Relaxed crystal structures

Sc3AlCrN5 (P3m1), relaxed in r2SCAN:
{"group": "P3m1", "cell": {"a": 3.055, "c": 12.663}, "sites": [["Sc", "1a", 0, 0, 0], ["Sc", "1b", "1/3", "2/3", 0.3986], ["Sc", "1c", "2/3", "1/3", 0.6103], ["Al", "1a", 0, 0, 0.2059], ["Cr", "1b", "1/3", "2/3", 0.8066], ["N", "1a", 0, 0, 0.501], ["N", "1a", 0, 0, 0.7161], ["N", "1b", "1/3", "2/3", 0.1097], ["N", "1c", "2/3", "1/3", 0.2926], ["N", "1c", "2/3", "1/3", 0.897]]}

Sc3AlCrN5 (R3m), relaxed in r2SCAN:
{"group": "R3m", "cell": {"a": 3.077, "c": 37.229}, "sites": [["Sc", "3a", 0, 0, 0], ["N", "3a", 0, 0, 0.7022], ["Al", "3a", 0, 0, 0.3992], ["N", "3a", 0, 0, 0.0961], ["Sc", "3a", 0, 0, 0.7981], ["N", "3a", 0, 0, 0.5002], ["Sc", "3a", 0, 0, 0.2023], ["N", "3a", 0, 0, 0.9037], ["Cr", "3a", 0, 0, 0.6011], ["N", "3a", 0, 0, 0.2986]]}

Sc3AlCrN5 (P3m1), relaxed in r2SCAN:
{"group": "P3m1", "cell": {"a": 3.127, "c": 12.765}, "sites": [["N", "1a", 0, 0, 0], ["Cr", "1c", "2/3", "1/3", 0.0744], ["N", "1b", "1/3", "2/3", 0.173], ["Sc", "1a", 0, 0, 0.2613], ["N", "1c", "2/3", "1/3", 0.3773], ["Sc", "1b", "1/3", "2/3", 0.4666], ["N", "1a", 0, 0, 0.5833], ["Sc", "1c", "2/3", "1/3", 0.6721], ["N", "1b", "1/3", "2/3", 0.7925], ["Al", "1a", 0, 0, 0.8615]]}

Sc3AlCrN5 (Cm), relaxed in r2SCAN:
{"group": "Cm", "cell": {"a": 5.392, "b": 3.124, "c": 100.995, "beta": 90.04}, "sites": [["Sc", "2a", 0, 0, 0], ["Sc", "2a", 0.0004, 0, 0.2295], ["Sc", "2a", 0.0008, 0, 0.0777], ["Sc", "2a", 0.0014, 0, 0.1555], ["Sc", "2a", 0.325, 0, 0.4701], ["Sc", "2a", 0.3301, 0, 0.3257], ["Sc", "2a", 0.3312, 0, 0.7931], ["Sc", "2a", 0.332, 0, 0.8705], ["Sc", "2a", 0.3328, 0, 0.9482], ["Sc", "2a", 0.3336, 0, 0.0259], ["Sc", "2a", 0.3344, 0, 0.1037], ["Sc", "2a", 0.3343, 0, 0.1814], ["Sc", "2a", 0.66, 0, 0.422], ["Sc", "2a", 0.6652, 0, 0.2776], ["Sc", "2a", 0.6648, 0, 0.8188], ["Sc", "2a", 0.6656, 0, 0.8964], ["Sc", "2a", 0.6664, 0, 0.9741], ["Sc", "2a", 0.6672, 0, 0.0518], ["Sc", "2a", 0.6679, 0, 0.1296], ["Sc", "2a", 0.9919, 0, 0.5183], ["Sc", "2a", 0.9951, 0, 0.3738], ["Sc", "2a", 0.9977, 0, 0.7677], ["Sc", "2a", 0.9984, 0, 0.8446], ["Sc", "2a", 0.9992, 0, 0.9223], ["Al", "2a", 0.6626, 0, 0.5953], ["Al", "2a", 0.6633, 0, 0.6449], ["Al", "2a", 0.664, 0, 0.6944], ["Al", "2a", 0.6639, 0, 0.744], ["Al", "2a", 0.9958, 0, 0.5706], ["Al", "2a", 0.9964, 0, 0.6201], ["Al", "2a", 0.9971, 0, 0.6696], ["Al", "2a", 0.9978, 0, 0.7192], ["Cr", "2a", 0.3276, 0, 0.3979], ["Cr", "2a", 0.3328, 0, 0.2535], ["Cr", "2a", 0.3509, 0, 0.5428], ["Cr", "2a", 0.658, 0, 0.4941], ["Cr", "2a", 0.6626, 0, 0.3498], ["Cr", "2a", 0.6682, 0, 0.2054], ["Cr", "2a", 0.9925, 0, 0.446], ["Cr", "2a", 0.9977, 0, 0.3017], ["N", "2a", 0.0004, 0, 0.0388], ["N", "2a", 0.0012, 0, 0.1166], ["N", "2a", 0.0022, 0, 0.1941], ["N", "2a", 0.3229, 0, 0.5054], ["N", "2a", 0.327, 0, 0.4347], ["N", "2a", 0.328, 0, 0.3611], ["N", "2a", 0.3304, 0, 0.751], ["N", "2a", 0.3315, 0, 0.8313], ["N", "2a", 0.3322, 0, 0.2903], ["N", "2a", 0.3323, 0, 0.9092], ["N", "2a", 0.3333, 0, 0.2167], ["N", "2a", 0.3332, 0, 0.987], ["N", "2a", 0.334, 0, 0.0648], ["N", "2a", 0.3348, 0, 0.1425], ["N", "2a", 0.6579, 0, 0.4573], ["N", "2a", 0.6584, 0, 0.5308], ["N", "2a", 0.6621, 0, 0.3866], ["N", "2a", 0.6619, 0, 0.5768], ["N", "2a", 0.6631, 0, 0.313], ["N", "2a", 0.6628, 0, 0.6263], ["N", "2a", 0.6635, 0, 0.6759], ["N", "2a", 0.6641, 0, 0.7255], ["N", "2a", 0.6643, 0, 0.7791], ["N", "2a", 0.6651, 0, 0.8573], ["N", "2a", 0.666, 0, 0.9351], ["N", "2a", 0.6668, 0, 0.0129], ["N", "2a", 0.6673, 0, 0.2422], ["N", "2a", 0.6676, 0, 0.0907], ["N", "2a", 0.6684, 0, 0.1684], ["N", "2a", 0.9879, 0, 0.5521], ["N", "2a", 0.992, 0, 0.4828], ["N", "2a", 0.993, 0, 0.4092], ["N", "2a", 0.9964, 0, 0.6016], ["N", "2a", 0.9971, 0, 0.3385], ["N", "2a", 0.9971, 0, 0.6511], ["N", "2a", 0.9982, 0, 0.2648], ["N", "2a", 0.9978, 0, 0.7007], ["N", "2a", 0.9979, 0, 0.8053], ["N", "2a", 0.9987, 0, 0.8832], ["N", "2a", 0.9996, 0, 0.9611]]}

Sc3AlCrN5 (R3m), relaxed in r2SCAN:
{"group": "R3m", "cell": {"a": 6.136, "c": 37.506}, "sites": [["Sc", "3a", 0, 0, 0], ["Cr", "9b", 0.4991, 0.5009, -0.0001], ["N", "3a", 0, 0, 0.6976], ["N", "9b", 0.5074, 0.4926, 0.6989], ["Cr", "3a", 0, 0, 0.3991], ["Sc", "9b", 0.4998, 0.5002, 0.3991], ["N", "3a", 0, 0, 0.1012], ["N", "9b", 0.4923, 0.5077, 0.1001], ["Sc", "3a", 0, 0, 0.7985], ["Al", "9b", 0.4996, 0.5004, 0.7985], ["N", "3a", 0, 0, 0.4951], ["N", "9b", 0.5098, 0.4902, 0.497], ["Al", "3a", 0, 0, 0.197], ["Sc", "9b", 0.4989, 0.5011, 0.1974], ["N", "3a", 0, 0, 0.8987], ["N", "9b", 0.4958, 0.5042, 0.8977], ["Sc", "3a", 0, 0, 0.6001], ["Sc", "9b", 0.5015, 0.4985, 0.5999], ["N", "3a", 0, 0, 0.3022], ["N", "9b", 0.497, 0.503, 0.301]]}

Sc3AlCrN5 (P3m1), relaxed in r2SCAN:
{"group": "P3m1", "cell": {"a": 3.126, "c": 101.015}, "sites": [["N", "1a", 0, 0, 0], ["Sc", "1c", "2/3", "1/3", 0.0117], ["N", "1b", "1/3", "2/3", 0.0244], ["Cr", "1a", 0, 0, 0.0357], ["N", "1c", "2/3", "1/3", 0.0469], ["Sc", "1b", "1/3", "2/3", 0.0597], ["N", "1a", 0, 0, 0.0724], ["Cr", "1c", "2/3", "1/3", 0.0837], ["N", "1b", "1/3", "2/3", 0.095], ["Sc", "1a", 0, 0, 0.1078], ["N", "1c", "2/3", "1/3", 0.1204], ["Cr", "1b", "1/3", "2/3", 0.1318], ["N", "1a", 0, 0, 0.143], ["Sc", "1c", "2/3", "1/3", 0.1558], ["N", "1b", "1/3", "2/3", 0.1685], ["Cr", "1a", 0, 0, 0.1798], ["N", "1c", "2/3", "1/3", 0.1911], ["Sc", "1b", "1/3", "2/3", 0.2039], ["N", "1a", 0, 0, 0.2165], ["Cr", "1c", "2/3", "1/3", 0.2279], ["N", "1b", "1/3", "2/3", 0.2391], ["Sc", "1a", 0, 0, 0.2519], ["N", "1c", "2/3", "1/3", 0.2646], ["Cr", "1b", "1/3", "2/3", 0.2759], ["N", "1a", 0, 0, 0.2872], ["Sc", "1c", "2/3", "1/3", 0.3], ["N", "1b", "1/3", "2/3", 0.3126], ["Cr", "1a", 0, 0, 0.324], ["N", "1c", "2/3", "1/3", 0.3352], ["Sc", "1b", "1/3", "2/3", 0.3479], ["N", "1a", 0, 0, 0.3608], ["Sc", "1c", "2/3", "1/3", 0.3738], ["N", "1b", "1/3", "2/3", 0.3867], ["Sc", "1a", 0, 0, 0.3997], ["N", "1c", "2/3", "1/3", 0.4126], ["Sc", "1b", "1/3", "2/3", 0.4256], ["N", "1a", 0, 0, 0.4385], ["Sc", "1c", "2/3", "1/3", 0.4515], ["N", "1b", "1/3", "2/3", 0.4644], ["Sc", "1a", 0, 0, 0.4774], ["N", "1c", "2/3", "1/3", 0.4903], ["Sc", "1b", "1/3", "2/3", 0.5032], ["N", "1a", 0, 0, 0.5162], ["Sc", "1c", "2/3", "1/3", 0.5291], ["N", "1b", "1/3", "2/3", 0.5421], ["Sc", "1a", 0, 0, 0.555], ["N", "1c", "2/3", "1/3", 0.568], ["Sc", "1b", "1/3", "2/3", 0.5809], ["N", "1a", 0, 0, 0.5939], ["Sc", "1c", "2/3", "1/3", 0.6067], ["N", "1b", "1/3", "2/3", 0.6198], ["Sc", "1a", 0, 0, 0.6326], ["N", "1c", "2/3", "1/3", 0.6457], ["Sc", "1b", "1/3", "2/3", 0.6584], ["N", "1a", 0, 0, 0.6716], ["Sc", "1c", "2/3", "1/3", 0.6843], ["N", "1b", "1/3", "2/3", 0.6975], ["Sc", "1a", 0, 0, 0.7101], ["N", "1c", "2/3", "1/3", 0.7235], ["Sc", "1b", "1/3", "2/3", 0.7358], ["N", "1a", 0, 0, 0.7498], ["Sc", "1c", "2/3", "1/3", 0.7611], ["N", "1b", "1/3", "2/3", 0.7781], ["Al", "1a", 0, 0, 0.7847], ["N", "1a", 0, 0, 0.8033], ["Al", "1b", "1/3", "2/3", 0.8092], ["N", "1b", "1/3", "2/3", 0.8279], ["Al", "1a", 0, 0, 0.8339], ["N", "1a", 0, 0, 0.8526], ["Al", "1b", "1/3", "2/3", 0.8585], ["N", "1b", "1/3", "2/3", 0.8772], ["Al", "1a", 0, 0, 0.8832], ["N", "1a", 0, 0, 0.9019], ["Al", "1b", "1/3", "2/3", 0.9078], ["N", "1b", "1/3", "2/3", 0.9265], ["Al", "1a", 0, 0, 0.9325], ["N", "1a", 0, 0, 0.9512], ["Al", "1b", "1/3", "2/3", 0.9571], ["N", "1b", "1/3", "2/3", 0.9758], ["Cr", "1a", 0, 0, 0.983]]}

Sc3AlCrN5 (Pm), relaxed in r2SCAN:
{"group": "Pm", "cell": {"a": 5.433, "b": 3.112, "c": 38.03, "beta": 92.3}, "sites": [["Sc", "1a", 0.6786, 0, 0.0357], ["Sc", "1b", 0.1571, 0.5, 0.0383], ["N", "1a", 0.338, 0, 0.072], ["N", "1b", 0.8382, 0.5, 0.0712], ["Sc", "1a", 0.016, 0, 0.1065], ["Sc", "1b", 0.5151, 0.5, 0.1055], ["N", "1a", 0.6917, 0, 0.1404], ["N", "1b", 0.1906, 0.5, 0.1405], ["Sc", "1a", 0.3682, 0, 0.1749], ["Sc", "1b", 0.8674, 0.5, 0.1749], ["N", "1a", 0.0437, 0, 0.2087], ["N", "1b", 0.5435, 0.5, 0.2087], ["Cr", "1a", 0.7195, 0, 0.2385], ["Cr", "1b", 0.2194, 0.5, 0.2385], ["N", "1a", 0.3956, 0, 0.2686], ["N", "1b", 0.8955, 0.5, 0.2686], ["Sc", "1a", 0.0718, 0, 0.3024], ["Sc", "1b", 0.5718, 0.5, 0.3025], ["N", "1a", 0.7481, 0, 0.3363], ["N", "1b", 0.248, 0.5, 0.3363], ["Cr", "1a", 0.424, 0, 0.3663], ["Cr", "1b", 0.9242, 0.5, 0.3663], ["N", "1a", 0.1001, 0, 0.3963], ["N", "1b", 0.5999, 0.5, 0.3963], ["Sc", "1a", 0.7762, 0, 0.4302], ["Sc", "1b", 0.2762, 0.5, 0.4302], ["N", "1a", 0.4523, 0, 0.4641], ["N", "1b", 0.9525, 0.5, 0.464], ["Cr", "1a", 0.1284, 0, 0.4941], ["Cr", "1b", 0.6283, 0.5, 0.4942], ["N", "1a", 0.8042, 0, 0.524], ["N", "1b", 0.3043, 0.5, 0.524], ["Sc", "1a", 0.48, 0, 0.5577], ["Sc", "1b", -0.0198, 0.5, 0.5577], ["N", "1a", 0.1566, 0, 0.5922], ["N", "1b", 0.6568, 0.5, 0.5923], ["Sc", "1a", 0.8324, 0, 0.6266], ["Sc", "1b", 0.3333, 0.5, 0.6266], ["N", "1a", 0.5088, 0, 0.6611], ["N", "1b", 0.0099, 0.5, 0.661], ["Sc", "1a", 0.1845, 0, 0.695], ["Sc", "1b", 0.6854, 0.5, 0.696], ["N", "1a", 0.8624, 0, 0.7295], ["N", "1b", 0.3623, 0.5, 0.7303], ["Sc", "1a", 0.5219, 0, 0.7658], ["Sc", "1b", 0.0434, 0.5, 0.7632], ["N", "1a", 0.1979, 0, 0.8001], ["N", "1b", 0.7276, 0.5, 0.797], ["Al", "1a", 0.8743, 0, 0.8174], ["Al", "1a", 0.2915, 0, 0.8509], ["N", "1a", 0.9437, 0, 0.8646], ["N", "1b", 0.441, 0.5, 0.8706], ["Al", "1b", 0.7934, 0.5, 0.8811], ["Al", "1b", 0.4071, 0.5, 0.9204], ["N", "1b", 0.7595, 0.5, 0.9309], ["N", "1a", 0.2568, 0, 0.9369], ["Al", "1a", 0.909, 0, 0.9506], ["Al", "1a", 0.3262, 0, 0.9841], ["N", "1a", 0.0026, 0, 1.0014], ["N", "1b", 0.4729, 0.5, 0.0045]]}

Sc3AlCrN5 (P2/c), relaxed in r2SCAN:
{"group": "P2/c", "cell": {"a": 12.524, "b": 6.161, "c": 5.324, "beta": 98.14}, "sites": [["Sc", "2e", 0, 0.1248, 0.25], ["Sc", "2e", 0, 0.626, 0.25], ["Sc", "4g", 0.3933, 0.1249, 0.0471], ["Sc", "4g", 0.3941, 0.3747, 0.5488], ["Al", "4g", 0.1971, 0.3782, 0.1492], ["Cr", "4g", 0.1971, 0.1226, 0.6486], ["N", "2f", 0.5, 0.3752, 0.25], ["N", "2f", 0.5, 0.8747, 0.25], ["N", "4g", 0.1049, 0.129, 0.9547], ["N", "4g", 0.1063, 0.3774, 0.4487], ["N", "4g", 0.2888, 0.1289, 0.3433], ["N", "4g", 0.2877, 0.3771, 0.8491]]}
